Relaxed point defects in Ga2Al4O9 (C2/m)

Each is one defect in a periodic cell, named by the atoms that it adds and removes. Nearby atoms may have rearranged, and its site needn't be the most stable one. Unless it was free, the lattice is the bulk crystal's, which may come from another functional.

One interstitial K atom (Al32Ga16KO72, charge +1), loosely relaxed in r2SCAN:
121
Lattice="-1.3755 8.8186 5.521 -1.3755 -8.8186 5.521 10.5639 0 5.4774" pbc="T T T"
O -0.328 -1.491 1.432
O -0.264 1.406 1.397
O 1.295 -3.046 3.102
O 1.302 3.06 3.096
O 1.246 -0.138 3.168
Al 2.978 -0.089 3.715
Al 3.014 3.042 3.724
Al 3.128 -3.003 3.762
O 4.787 -0.153 4.018
O -1.012 -4.509 4.115
Ga 5.427 1.473 4.108
Ga 5.943 -1.541 4.33
Ga -0.066 -2.926 4.394
Al -0.034 -0.008 4.371
Ga -0.019 2.921 4.355
Ga -0.068 5.88 4.395
Ga 0.408 -5.674 4.518
O 2.85 1.482 4.781
O 2.802 -4.475 4.874
O 2.731 -1.545 4.872
O 2.753 4.469 4.918
O 8.707 -0.031 5.023
O 6.42 1.471 5.876
O 6.377 -1.483 6.098
O 0.394 0.032 6.073
O 0.416 2.889 6.118
O 0.443 -2.868 6.152
O 0.428 5.812 6.153
O 0.707 -5.611 6.297
Al 3.158 -4.416 6.624
Ga 3.236 -1.491 6.609
Ga 3.224 1.481 6.571
Al 3.23 4.422 6.603
Al 9.325 -0.051 6.706
Al 0.24 -7.372 6.831
O 4.24 2.989 6.847
O 4.199 -5.816 6.925
O -1.652 -4.342 6.934
O 4.202 -3.015 6.903
O 4.283 0.011 6.852
O -1.705 4.387 6.896
O 4.201 5.845 6.902
Al 6.028 -2.954 7.202
Al 0.093 -1.413 7.232
Al 6.074 -0.038 7.202
Al 0.067 1.449 7.231
Al 6.042 2.991 7.199
Al 0.119 4.357 7.229
Al 0.135 -4.279 7.352
Al 0.095 7.221 7.366
O 7.913 0.03 7.8
O 7.863 2.92 7.837
O 1.881 -7.371 7.857
O 7.856 -2.902 7.878
O 1.922 -1.426 7.921
O 1.929 1.461 7.88
O 1.966 4.365 7.874
O 1.946 -4.274 7.963
O 1.899 7.213 8.001
O 5.916 -1.457 8.531
O -0.038 -0.002 8.549
O 5.924 1.464 8.45
O 0.009 2.942 8.509
O 5.839 -4.39 8.617
O -0.078 -2.861 8.62
O 5.87 4.411 8.572
O 5.91 7.349 8.578
O 5.747 -7.36 8.696
Al 7.705 -4.401 9.184
Al 7.708 -1.474 9.2
Al 1.816 0.024 9.176
Al 7.727 1.453 9.169
Al 1.843 2.935 9.183
Al 7.684 4.42 9.192
Al 1.746 -2.899 9.282
O 3.46 -5.695 9.546
O 9.516 -1.414 9.543
O 3.607 0.03 9.541
O 9.536 1.411 9.521
O 3.648 2.962 9.548
O 9.489 4.395 9.513
O 3.563 -2.944 9.595
O 3.573 5.78 9.575
O -2.313 -1.303 9.654
Ga 4.593 -1.469 9.846
Al 4.588 4.399 9.849
Al 4.55 -4.355 9.861
Ga 4.669 1.479 9.879
Al -0.943 -0.192 10.069
Al 6.458 -7.353 10.318
O 7.392 -2.944 10.312
O 7.349 0.006 10.312
O 1.468 1.477 10.303
O 7.325 2.919 10.26
O 7.419 5.906 10.307
O 1.367 -1.399 10.352
O -1.366 1.432 10.438
O 7.296 -5.835 10.491
O 4.977 -4.409 11.57
O 4.969 -1.517 11.612
O 4.957 4.449 11.554
O 5.01 1.479 11.695
O -0.71 -0.306 11.798
Al 7.794 -0.052 12.014
Ga 7.769 2.967 12.023
Ga 7.809 -2.911 12.09
Ga 1.877 1.475 12.077
Ga 7.81 5.86 12.094
Ga 7.968 -5.849 12.242
Ga 1.78 -1.47 12.153
O 8.832 -1.414 12.356
O 8.732 1.411 12.406
O 2.875 -0.012 12.457
Al 4.651 -2.952 12.721
Al 4.712 -0.057 12.737
Al 4.666 3.015 12.725
O 6.498 -0.28 13.209
O 6.415 3.229 13.256
O 6.484 -2.993 13.393
K 7.388 1.48 14.537
Al 6.389 -1.462 14.692

One interstitial K atom (Al32Ga16KO72, charge -1), loosely relaxed in r2SCAN:
121
Lattice="-1.3755 8.8186 5.521 -1.3755 -8.8186 5.521 10.5639 0 5.4774" pbc="T T T"
Al 1.484 -1.424 1.78
Al 1.432 1.444 1.821
O 1.365 -2.938 3.086
O 1.303 2.923 3.136
O 1.254 0 3.161
Al 3.138 -2.912 3.809
Al 3.093 -0.003 3.805
Al 3.109 2.938 3.782
O 4.91 -0.018 4.128
O -1.009 1.4 4.077
O -1.023 -1.426 4.156
Ga -0.002 -2.932 4.402
Ga 6.005 -1.461 4.378
Ga 5.908 1.462 4.43
Ga -0.069 2.936 4.444
Ga 0.074 -5.872 4.52
Al -0.022 -0.015 4.458
Ga -0.08 5.829 4.631
O 2.843 -4.391 4.934
O 2.779 -1.487 4.9
O 8.795 0.024 4.876
O 2.8 1.473 4.894
O 2.825 4.381 4.932
O 0.659 -0.156 6.091
O 0.446 -2.992 6.185
O 6.378 -1.493 6.166
O 6.389 1.468 6.176
O 0.546 2.888 6.191
O 0.995 6.113 6.186
O 0.488 -5.905 6.261
O -1.034 4.948 6.258
Al 9.192 -0.039 6.611
Al 3.281 4.411 6.622
Al 3.168 -4.401 6.665
Ga 3.183 -1.473 6.662
O -1.43 1.01 6.718
Ga 3.238 1.472 6.658
O -1.668 -4.48 6.837
O 4.186 -2.995 6.95
O 10.194 -1.436 6.922
O 4.254 -0.012 6.948
O 10.187 1.39 6.893
O 4.234 2.98 6.945
O 4.214 5.845 6.94
O 4.1 -5.854 6.974
Al 0.226 1.289 7.191
Al 0.401 4.547 7.185
Al 5.986 -2.892 7.339
Al 0.078 -1.524 7.311
Al 6.068 -0.006 7.281
Al 6.051 2.947 7.263
Al 5.839 -5.952 7.407
Al 0.085 -4.419 7.364
O 7.894 -0.003 7.88
O 7.839 2.95 7.871
O 2.049 4.405 7.942
O 1.866 -7.373 7.999
O 1.917 -4.419 7.951
O 7.762 -2.874 8.03
O 1.891 -1.515 7.978
O 1.919 1.432 7.966
O 1.9 7.427 8.052
O 5.837 -7.419 8.628
O 5.757 -4.392 8.639
O 5.846 -1.43 8.606
O 5.905 1.459 8.598
O 5.836 4.419 8.623
O 5.919 7.388 8.56
O -0.087 -2.983 8.676
O -0.047 -0.049 8.671
O 0.023 3.002 8.695
Al 7.741 4.446 9.148
Al 7.71 -7.347 9.237
Al 7.637 -4.385 9.257
Al 1.714 -2.958 9.307
Al 7.695 -1.483 9.275
Al 1.741 -0.015 9.293
Al 7.719 1.432 9.279
Al 1.752 2.942 9.313
O 9.562 4.388 9.314
O 9.537 -4.428 9.513
O 3.567 -5.841 9.627
O 3.551 -2.998 9.623
O 3.545 0.019 9.582
O -2.335 1.457 9.58
O 3.565 2.958 9.585
O 3.582 5.878 9.597
O -2.343 -1.421 9.658
Al 4.472 4.418 9.789
Al 4.521 -4.407 9.93
Ga 4.523 -1.479 9.908
Al -1.355 0.003 9.918
Ga 4.587 1.468 9.911
O 7.412 5.979 10.194
O 7.362 -5.891 10.347
O 7.347 2.944 10.272
O 7.325 -2.957 10.397
O 1.493 -1.456 10.37
O 7.335 -0.035 10.398
O 1.399 1.468 10.398
O 4.959 -4.413 11.627
O 4.806 4.354 11.574
O 4.994 -1.457 11.663
O -0.953 0.038 11.657
O 4.912 1.5 11.705
Ga 6.627 3.908 11.688
Ga 7.877 5.785 12.028
Ga 7.809 -5.93 12.119
Ga 7.844 -3.005 12.136
Al 7.855 -0.065 12.096
Ga 1.722 -1.527 12.162
Ga 1.77 1.423 12.178
O 8.819 -1.516 12.441
O 2.818 -0.042 12.474
Al 4.663 -2.929 12.753
Al 4.643 -0.014 12.776
K 8.578 3.054 12.879
O 6.461 -2.951 13.352
O 6.548 0.029 13.38
O 6.241 2.972 13.448
Al 6.398 -1.405 14.721

One interstitial K atom (Al32Ga16KO72, atomic moments summing to 0.6 μB), loosely relaxed in r2SCAN:
121
Lattice="-1.3755 8.8186 5.521 -1.3755 -8.8186 5.521 10.5639 0 5.4774" pbc="T T T"
O -0.338 -1.431 1.425
O -0.092 1.367 1.531
O 1.3 -3.046 3.098
O 1.328 3.107 3.132
O 1.268 -0.202 3.211
Al 2.992 -0.093 3.727
Al 3.032 3.05 3.737
Al 3.129 -3.001 3.76
O 4.795 -0.141 4.014
O -1.002 -4.487 4.091
Ga 5.492 1.469 4.14
Ga 5.945 -1.534 4.326
Ga -0.021 2.922 4.34
Ga -0.061 -2.911 4.385
Al -0.035 -0.008 4.365
Ga -0.063 5.872 4.398
Ga 0.392 -5.664 4.504
O 2.854 1.484 4.785
O 2.803 -4.478 4.866
O 2.748 -1.558 4.883
O 2.771 4.479 4.929
O 8.715 -0.114 4.963
O 6.359 1.474 5.907
O 6.353 -1.477 6.099
O 0.384 0.02 6.073
O 0.405 2.886 6.114
O 0.419 -2.895 6.153
O 0.426 5.825 6.159
O 0.749 -5.616 6.281
Al 3.147 -4.419 6.621
Ga 3.238 -1.494 6.619
Ga 3.23 1.485 6.577
Al 3.239 4.433 6.612
Al 9.316 0.054 6.669
Al 0.308 -7.373 6.77
O 4.197 -5.815 6.929
O -1.687 -4.46 6.918
O 4.193 -3.02 6.896
O 4.271 0.009 6.87
O 4.231 2.995 6.863
O -1.7 4.411 6.891
O 4.198 5.86 6.906
Al 6.02 -2.95 7.196
Al 0.083 -1.432 7.231
Al 6.07 -0.03 7.21
Al 0.062 1.443 7.228
Al 6.041 2.998 7.212
Al 0.119 4.362 7.225
Al 0.103 -4.316 7.354
Al 0.083 7.249 7.367
O 7.908 0.01 7.828
O 1.879 -7.376 7.857
O 7.858 -2.887 7.866
O 1.914 -1.436 7.918
O 1.924 1.458 7.878
O 7.836 2.959 7.887
O 1.963 4.366 7.87
O 1.945 -4.276 7.959
O 1.899 7.213 8
O 5.902 -1.454 8.531
O -0.038 -0.011 8.546
O 5.913 1.462 8.468
O 0.009 2.939 8.506
O 5.822 -4.358 8.577
O -0.084 -2.87 8.615
O 5.853 4.423 8.576
O 5.9 7.332 8.567
O 5.794 -7.383 8.752
Al 7.703 -4.373 9.156
Al 7.705 -1.452 9.189
Al 1.814 0.018 9.176
Al 7.718 1.462 9.171
Al 1.839 2.931 9.183
Al 7.682 4.414 9.182
Al 1.751 -2.909 9.275
O 3.477 -5.708 9.539
O 9.51 -1.408 9.547
O 3.602 0.031 9.548
O 9.528 1.412 9.547
O 9.486 4.396 9.529
O 3.569 -2.948 9.59
O -2.305 -1.321 9.639
O 3.643 2.956 9.554
O 3.57 5.785 9.57
Al 4.578 4.401 9.844
Al 4.564 -4.36 9.854
Ga 4.592 -1.47 9.856
Ga 4.671 1.476 9.898
Al -0.966 -0.196 10.048
O 7.392 -2.917 10.297
O 1.38 -1.406 10.342
O 7.342 0.016 10.323
O 1.462 1.472 10.306
O 7.309 2.917 10.272
O 7.422 5.892 10.299
Al 6.518 -7.334 10.448
O 7.241 -5.705 10.368
O -1.392 1.433 10.407
O 4.947 4.46 11.542
O 4.957 -4.402 11.571
O 4.96 -1.503 11.619
O 4.991 1.486 11.717
O -0.668 -0.307 11.772
Al 7.8 -0.076 12.02
Ga 7.788 2.976 12.019
Ga 7.821 -2.988 12.076
Ga 1.889 1.476 12.08
Ga 7.822 5.906 12.084
Ga 7.904 -6.013 12.165
Ga 1.771 -1.463 12.15
O 8.825 -1.456 12.349
O 8.734 1.402 12.414
O 2.872 -0.009 12.47
Al 4.653 -2.944 12.724
Al 4.671 3.035 12.725
Al 4.714 -0.045 12.772
O 6.502 -0.291 13.201
O 6.422 3.261 13.217
O 6.489 -2.993 13.385
K 7.336 1.499 14.523
Al 6.386 -1.462 14.695
